Relaxed point defects in CuP2Na5 (P63/mmc)

Each is one defect in a periodic cell, named by the atoms that it adds and removes. Nearby atoms may have rearranged, and its site needn't be the most stable one. Unless it was free, the lattice is the bulk crystal's, which may come from another functional.

One Cu vacancy (Cu13Na70P28), relaxed in r2SCAN:
111
Lattice="9.9067 8.5795 0 2.4767 -12.8692 0 0 0 -16.7565" pbc="T T T"
Na 2.473 -7.177 -15.879
Na 7.48 -7.089 -15.897
Na 4.953 -2.86 -15.877
Na 9.933 -2.849 -15.879
Na 2.454 1.447 -15.879
Na 7.353 1.443 -15.897
Na 9.934 5.646 -15.897
P 2.477 -10.009 -14.74
P 5.022 -5.693 -14.739
P 9.934 -5.737 -14.744
P 2.465 -1.503 -14.739
P 7.373 -1.384 -14.739
P 9.879 2.845 -14.744
P 4.955 2.892 -14.744
Na 4.976 -8.545 -14.588
Na 0.018 -0.037 -14.588
Na 9.865 0.003 -14.588
Na 7.43 4.29 -14.379
Na 2.487 -4.401 -14.319
Na 7.521 -4.225 -14.319
Na 4.852 0.046 -14.319
Na 4.278 -11.027 -12.567
Na 2.457 -7.94 -12.567
Na 7.394 -7.163 -12.567
Cu 4.893 -5.773 -12.567
Cu 9.92 -5.632 -12.567
Na 4.953 -2.86 -12.567
Na 10.601 -2.481 -12.567
Cu 7.506 -1.456 -12.567
Cu 2.461 -1.351 -12.567
Na 7.459 1.405 -12.567
Cu 4.871 2.828 -12.567
Cu 9.976 2.804 -12.567
Na 9.914 5.757 -12.567
Na 2.487 -4.401 -10.815
Na 7.521 -4.225 -10.815
Na 4.852 0.046 -10.815
Na 7.43 4.29 -10.755
Na 4.976 -8.545 -10.547
Na 0.018 -0.037 -10.547
Na 9.865 0.003 -10.547
P 2.477 -10.009 -10.394
P 5.022 -5.693 -10.396
P 9.934 -5.737 -10.391
P 2.465 -1.503 -10.396
P 7.373 -1.384 -10.396
P 9.879 2.845 -10.391
P 4.955 2.892 -10.391
Na 2.473 -7.177 -9.256
Na 4.953 -2.86 -9.258
Na 9.933 -2.849 -9.256
Na 2.454 1.447 -9.256
Na 7.48 -7.089 -9.237
Na 7.353 1.443 -9.237
Na 9.934 5.646 -9.237
Na 2.477 -10.009 -7.55
Na 4.947 -5.714 -7.535
Na 9.929 -5.709 -7.527
Na 2.485 -1.427 -7.535
Na 7.428 -1.438 -7.535
Na 9.905 2.835 -7.527
Na 4.933 2.874 -7.527
P 7.427 -7.151 -6.363
P 2.473 -7.141 -6.361
P 4.953 -2.86 -6.364
P 9.901 -2.867 -6.361
P 2.486 1.428 -6.361
P 7.433 1.428 -6.363
P 9.907 5.723 -6.363
Na 2.483 -12.859 -6.032
Na 4.941 -8.579 -6.032
Na 2.475 -4.287 -6.031
Na 7.428 -4.293 -6.031
Na 4.957 0 -6.031
Na 9.913 -0.011 -6.032
Na 7.43 4.29 -6.034
Na 2.477 -10.009 -4.189
Cu 2.477 -7.137 -4.189
Cu 7.431 -7.15 -4.189
Na 4.951 -5.718 -4.189
Na 9.907 -5.716 -4.189
Cu 4.953 -2.86 -4.189
Cu 9.896 -2.866 -4.189
Na 2.48 -1.429 -4.189
Na 7.429 -1.433 -4.189
Cu 2.487 1.423 -4.189
Cu 7.43 1.431 -4.189
Na 4.95 2.859 -4.189
Na 9.91 2.857 -4.189
Cu 9.906 5.719 -4.189
Na 2.483 -12.859 -2.346
Na 4.941 -8.579 -2.346
Na 2.475 -4.287 -2.347
Na 7.428 -4.293 -2.347
Na 4.957 0 -2.347
Na 9.913 -0.011 -2.346
Na 7.43 4.29 -2.345
P 7.427 -7.151 -2.016
P 2.473 -7.141 -2.017
P 4.953 -2.86 -2.015
P 9.901 -2.867 -2.017
P 2.486 1.428 -2.017
P 7.433 1.428 -2.016
P 9.907 5.723 -2.016
Na 9.929 -5.709 -0.852
Na 9.905 2.835 -0.852
Na 4.933 2.874 -0.852
Na 2.477 -10.009 -0.829
Na 4.947 -5.714 -0.843
Na 2.485 -1.427 -0.843
Na 7.428 -1.438 -0.843
